Relaxed structures: C2/m Nb2Se(100) on Fm-3m Ir(110)

2 cells of Nb2Se(100) on 6 of Ir(110), with [010] along [1-1-1]; the film is strained by +0.8% and −3.1% in the plane and +0.8% along its normal. The learned potential PET-MAD placed the film on the substrate, for up to three pairs of terminations. DFT then relaxed up to 6 Å on each side of the interface, with the rest of the substrate held and the rest of the film rigid, and the same atoms of each slab alone.

The interface (54 Ir, 32 Nb and 16 Se atoms), relaxed in r2SCAN+rVV10:
102
Lattice="5.4201 3.8326 0 -5.4201 7.6652 0 0 0 38.4" pbc="T T F"
Ir -2.705 3.831 6.869
Ir 0.005 3.831 6.869
Ir 2.715 3.831 6.869
Ir -5.415 7.664 6.869
Ir -2.705 7.664 6.869
Ir 0.005 7.664 6.869
Ir -1.351 1.916 8.068
Ir 1.359 1.916 8.068
Ir -4.061 5.748 8.068
Ir -1.351 5.748 8.068
Ir 1.359 5.748 8.068
Ir -1.351 9.581 8.068
Ir -2.708 3.832 9.466
Ir 0.002 3.832 9.466
Ir 2.712 3.832 9.466
Ir -5.418 7.665 9.466
Ir -2.708 7.665 9.466
Ir 0.002 7.665 9.466
Ir -1.355 1.916 10.846
Ir 1.355 1.916 10.846
Ir -4.065 5.748 10.846
Ir -1.355 5.748 10.846
Ir 1.355 5.748 10.846
Ir -1.355 9.581 10.846
Ir 0 0 12.166
Ir -2.71 3.833 12.166
Ir 0 3.833 12.166
Ir 2.71 3.833 12.166
Ir -2.71 7.665 12.166
Ir 0 7.665 12.166
Ir 1.357 1.911 13.527
Ir 1.354 5.748 13.507
Ir 4.065 5.746 13.52
Ir -4.065 5.753 13.52
Ir -1.351 5.754 13.507
Ir -1.359 9.578 13.509
Ir -0.006 3.827 14.887
Ir 2.724 3.828 14.903
Ir -5.414 7.664 14.912
Ir -2.706 7.679 14.902
Ir -0.007 7.673 14.883
Ir 2.698 7.668 14.876
Ir 1.364 5.741 16.215
Ir -4.07 5.757 16.228
Ir 1.345 1.912 16.27
Ir 4.07 5.728 16.267
Ir -1.349 5.766 16.266
Ir -1.376 9.593 16.335
Ir -0.01 3.848 17.514
Ir -2.685 3.861 17.482
Ir -0.024 7.687 17.524
Ir 2.695 3.805 17.564
Ir -2.679 7.628 17.581
Ir -0.027 11.455 17.597
Nb -1.225 5.988 19.225
Nb -1.314 9.395 19.182
Se -1.412 3.393 19.625
Se 1.376 5.252 19.578
Nb 1.375 7.946 19.658
Nb -3.942 7.125 19.765
Se 1.749 1.996 20.399
Se 4.415 3.965 20.461
Nb 0.335 3.902 21.575
Nb 3.02 5.849 21.58
Nb -2.421 4.92 21.88
Nb 0.273 6.76 21.921
Nb -2.345 7.75 22.057
Nb 0.333 9.65 22.08
Nb 0.373 1.052 22.488
Nb 3.036 2.962 22.475
Se -1.081 3.006 23.581
Se 1.63 4.912 23.586
Nb -0.856 5.556 24.313
Nb -3.55 6.576 24.331
Nb 1.854 7.473 24.313
Nb -0.84 8.492 24.331
Se 2.049 1.524 24.487
Se 4.759 3.44 24.487
Se 0.145 4.148 26.553
Se 2.855 6.065 26.553
Nb -2.383 4.844 26.716
Nb 0.327 6.76 26.716
Nb -2.37 7.78 26.738
Nb 0.341 9.697 26.738
Se 0.562 0.732 27.528
Se 3.272 2.648 27.528
Nb -0.829 2.666 28.571
Nb 1.881 4.582 28.571
Nb -0.855 5.582 28.868
Nb 1.855 7.498 28.868
Nb -3.551 6.55 29.158
Nb -0.841 8.467 29.158
Nb 1.859 1.764 29.566
Nb 4.569 3.68 29.566
Se 0.475 3.702 30.686
Se 3.185 5.618 30.686
Nb -2.051 4.403 31.053
Nb 0.659 6.319 31.053
Nb -1.961 7.164 31.381
Nb 0.749 9.081 31.381
Se -4.503 7.882 31.557
Se -1.793 9.798 31.557

The strained slab of C2/m Nb2Se(100) alone (32 Nb and 16 Se atoms), relaxed in r2SCAN+rVV10:
48
Lattice="5.4201 3.8326 0 -5.4201 7.6652 0 0 0 25.6" pbc="T T F"
Se -1.423 3.501 6.773
Se 1.288 5.418 6.773
Nb -1.246 6.129 6.946
Nb 1.464 8.046 6.946
Nb -3.856 6.952 7.241
Nb -1.146 8.868 7.24
Se 1.729 1.933 7.627
Se 4.439 3.849 7.627
Nb 0.347 3.867 8.782
Nb 3.057 5.783 8.782
Nb -2.395 4.87 9.154
Nb 0.315 6.787 9.154
Nb -2.364 7.726 9.418
Nb 0.345 9.642 9.418
Nb 0.309 1.069 9.708
Nb 3.019 2.986 9.708
Se -1.085 3.008 10.801
Se 1.625 4.924 10.8
Nb -0.87 5.549 11.59
Nb -3.564 6.569 11.609
Nb 1.84 7.466 11.59
Nb -0.854 8.485 11.609
Se 2.035 1.517 11.765
Se 4.745 3.433 11.765
Se 0.131 4.141 13.831
Se 2.841 6.058 13.831
Nb -2.397 4.837 13.993
Nb 0.313 6.753 13.993
Nb -2.383 7.773 14.016
Nb 0.327 9.69 14.016
Se 0.549 0.725 14.806
Se 3.259 2.641 14.806
Nb -0.843 2.659 15.849
Nb 1.867 4.575 15.849
Nb -0.868 5.575 16.146
Nb 1.842 7.491 16.146
Nb -3.564 6.543 16.436
Nb -0.854 8.46 16.436
Nb 1.845 1.757 16.843
Nb 4.555 3.673 16.843
Se 0.462 3.695 17.964
Se 3.172 5.611 17.964
Nb -2.065 4.396 18.331
Nb 0.645 6.312 18.331
Nb -1.974 7.157 18.659
Nb 0.736 9.074 18.659
Se -4.516 7.875 18.835
Se -1.806 9.791 18.835
